Relaxed structures: W2Fe3P

Films of W2Fe3P with (10-10) faces were cut to different thicknesses. Each has the bulk's composition, and bare surfaces. Indices refer to the conventional cell of the ordered crystal (P63/mmc). The in-plane lattice was held at the bulk's, and all atoms relaxed.

The (10-10) surface of W2Fe3P (P63/mmc), 4.1 Å film, spin-polarized, relaxed in r2SCAN:
12
Lattice="4.7372 0 0 0 7.6944 0 0 0 15.7627" pbc="T T F"
Fe 2.369 1.924 6.521
W 0 0.566 6.777
W 0 3.281 6.777
Fe 1.176 5.771 6.924
Fe 3.562 5.771 6.924
P 2.369 0 7.881
P 2.369 3.847 7.881
Fe 1.176 1.924 8.839
Fe 3.562 1.924 8.839
W 0 4.413 8.986
W 0 7.129 8.986
Fe 2.369 5.771 9.241

The (10-10) surface of W2Fe3P (P63/mmc), 4.1 Å film, spin-polarized, relaxed in PBEsol:
12
Lattice="4.7155 0 0 0 7.2763 0 0 0 15.7627" pbc="T T F"
Fe 2.358 1.819 6.477
W 0 0.488 6.745
W 0 3.15 6.745
Fe 1.179 5.457 7.073
Fe 3.536 5.457 7.073
P 2.358 0 7.881
P 2.358 3.638 7.881
Fe 1.179 1.819 8.69
Fe 3.536 1.819 8.69
W 0 4.126 9.017
W 0 6.788 9.017
Fe 2.358 5.457 9.286

The (10-10) surface of W2Fe3P (P63/mmc), 8.2 Å film, spin-polarized, relaxed in r2SCAN:
24
Lattice="4.7372 0 0 0 7.6944 0 0 0 19.8476" pbc="T T F"
Fe 2.369 1.924 6.394
W 0 0.496 6.832
W 0 3.351 6.832
Fe 1.132 5.771 7.093
Fe 3.605 5.771 7.093
P 2.369 3.881 7.647
P 2.369 7.661 7.647
Fe 1.188 1.924 8.603
Fe 3.549 1.924 8.603
Fe 2.369 5.771 9.185
W 0 4.324 9.31
W 0 7.218 9.31
W 2.369 0.476 10.538
W 2.369 3.371 10.538
Fe 0 1.924 10.662
Fe 1.18 5.771 11.244
Fe 3.557 5.771 11.244
P 0 0.034 12.2
P 0 3.813 12.2
Fe 1.237 1.924 12.755
Fe 3.5 1.924 12.755
W 2.369 4.344 13.015
W 2.369 7.198 13.015
Fe 0 5.771 13.454

The (10-10) surface of W2Fe3P (P63/mmc), 8.2 Å film, spin-polarized, relaxed in PBEsol:
24
Lattice="4.7155 0 0 0 7.2763 0 0 0 19.8476" pbc="T T F"
Fe 2.358 1.819 6.283
W 0 0.493 6.788
W 0 3.145 6.788
Fe 1.129 5.457 7.241
Fe 3.587 5.457 7.241
P 2.358 0.041 7.671
P 2.358 3.597 7.671
Fe 1.19 1.819 8.561
Fe 3.525 1.819 8.561
Fe 2.358 5.457 9.237
W 0 4.075 9.315
W 0 6.839 9.315
W 2.358 0.437 10.533
W 2.358 3.201 10.533
Fe 0 1.819 10.61
Fe 1.168 5.457 11.286
Fe 3.548 5.457 11.286
P 0 3.68 12.177
P 0 7.235 12.177
Fe 1.229 1.819 12.607
Fe 3.487 1.819 12.607
W 2.358 4.131 13.06
W 2.358 6.783 13.06
Fe 0 5.457 13.564

The (10-10) surface of W2Fe3P (P63/mmc), 12.3 Å film, spin-polarized, relaxed in r2SCAN:
36
Lattice="4.7372 0 0 0 7.6944 0 0 0 23.9325" pbc="T T F"
Fe 2.369 1.924 6.365
W 0 0.503 6.814
W 0 3.344 6.814
Fe 1.134 5.771 7.094
Fe 3.603 5.771 7.094
P 2.369 3.882 7.595
P 2.369 7.66 7.595
Fe 1.203 1.924 8.589
Fe 3.534 1.924 8.589
Fe 2.369 5.771 9.192
W 0 4.341 9.286
W 0 7.201 9.286
W 2.369 0.476 10.594
Fe 0 1.924 10.587
W 2.369 3.371 10.594
Fe 1.215 5.771 11.27
Fe 3.522 5.771 11.27
P 0 0 11.966
P 0 3.847 11.966
Fe 1.215 1.924 12.662
Fe 3.522 1.924 12.662
W 2.369 4.323 13.339
Fe 0 5.771 13.346
W 2.369 7.218 13.339
W 0 0.494 14.646
W 0 3.353 14.646
Fe 2.369 1.924 14.74
Fe 1.203 5.771 15.343
Fe 3.534 5.771 15.343
P 2.369 0.034 16.337
P 2.369 3.813 16.337
Fe 1.134 1.924 16.838
Fe 3.603 1.924 16.838
W 0 4.35 17.118
W 0 7.191 17.118
Fe 2.369 5.771 17.567

The (10-10) surface of W2Fe3P (P63/mmc), 12.3 Å film, spin-polarized, relaxed in PBEsol:
36
Lattice="4.7155 0 0 0 7.2763 0 0 0 23.9325" pbc="T T F"
Fe 2.358 1.819 6.243
W 0 0.493 6.794
W 0 3.145 6.794
Fe 1.122 5.457 7.256
Fe 3.593 5.457 7.256
P 2.358 0.037 7.584
P 2.358 3.601 7.584
Fe 1.216 1.819 8.556
Fe 3.5 1.819 8.556
Fe 2.358 5.457 9.226
W 0 4.074 9.332
W 0 6.841 9.332
W 2.358 0.44 10.624
Fe 0 1.819 10.58
W 2.358 3.199 10.624
Fe 1.204 5.457 11.272
Fe 3.511 5.457 11.272
P 0 0 11.966
P 0 3.638 11.966
Fe 1.204 1.819 12.66
Fe 3.511 1.819 12.66
W 2.358 4.078 13.309
W 2.358 6.837 13.309
Fe 0 5.457 13.352
W 0 0.435 14.601
W 0 3.203 14.601
Fe 2.358 1.819 14.706
Fe 1.216 5.457 15.377
Fe 3.5 5.457 15.377
P 2.358 3.676 16.349
P 2.358 7.239 16.349
Fe 1.122 1.819 16.677
Fe 3.593 1.819 16.677
W 0 4.131 17.138
W 0 6.783 17.138
Fe 2.358 5.457 17.69
